Computed properties of ZrIrBi (F-43m)

This crystal was derived from ZrIrSb (F-43m; itself a constructed crystal) by replacing Sb by Bi.

Structure relaxed by r2SCAN in our DFT code. Also run on that structure: the hybrid HSE06 (our DFT code). Relaxed separately: PBEsol (our DFT code).

Computing times, on virtual CPUs of a shared AMD EPYC server
Method | k-points | One run
r2SCAN (our DFT code) | 8×8×8 | 13 s on 1 CPU
PBEsol (our DFT code) | 8×8×8 | 10 s on 1 CPU
r2SCAN+D3(BJ)+SOC (our DFT code) | 8×8×8 | 30 s on 1 CPU
TASK (GPAW) | 8×8×8 | not given
HSE06 (our DFT code) | 4×4×4 | 24 s on 1 CPU
DD-RSH-CAM (our DFT code) | 4×4×4 | 29 s on 1 CPU
RPA@r2SCAN (VASP) | n/a | not given
One run is the wall time to compute the 3-atom cell from scratch, at fixed geometry with those k-points, plus any analysis of its bands, orbitals and charges, which differs between methods. One run of DD-RSH-CAM (our DFT code) leaves out the run for its permittivity. The RPA's time for a cell covers about twenty starts of its program, on the primitive cell and several k-meshes, which count as one run.

Spin-orbit coupling is left out of the properties listed below, though the crystal holds Bi and Ir. For the thermal conductivity, force constants were fitted to randomly displaced supercells, with k-meshes of their own, for the phonons' Boltzmann equation with three-phonon, four-phonon and isotope scattering. The crystal is perfect, ordered and at its 0 K volume, and conduction and scattering by electrons are left out. With r2SCAN or PBEsol, half of about 90 measured crystals came within a fifth and nine in ten within a factor of 2, not counting the softest and most anharmonic, for which no value is given. A learned potential lacks long-range dipole forces, and is typically 10 to 25% from DFT.

The crystal is cubic (F-43m). Its primitive cell in extended XYZ format, in Å:
3
Lattice="0 3.2218 3.2218 3.2218 0 3.2218 3.2218 3.2218 0" pbc="T T T"
Zr 0 0 0
Bi 3.222 3.222 3.222
Ir 4.833 4.833 4.833

Property | r2SCAN | HSE06 | PBEsol
Band gap (eV) | 0.55 | 0.93 | 0.41
Formation energy (eV/atom) | −0.790 | n/a | −0.660
Volume per atom (Å³) | 22.29 | n/a | 21.88
Mean lattice thermal conductivity at 300 K (W/(m K)) | 12.9 | n/a | 13.5
Bulk modulus (GPa) | n/a | n/a | 148
Harmonic-mean electron mass (m_e) | 0.081 | n/a | 0.077

In r2SCAN the gap is direct; the valence edge is mainly Zr d; the conduction edge is mainly Bi s and Ir s.

At 0 K, r2SCAN finds no imaginary vibration at the zone centre. The RPA's numerical error is about 5 meV per atom in a crystal with a clear gap and 15 in one without, or at times three times that, so it doesn't resolve smaller differences. In RPA@r2SCAN (VASP), at the r2SCAN geometry, this crystal's formation energy from the elements is −0.750 eV/atom.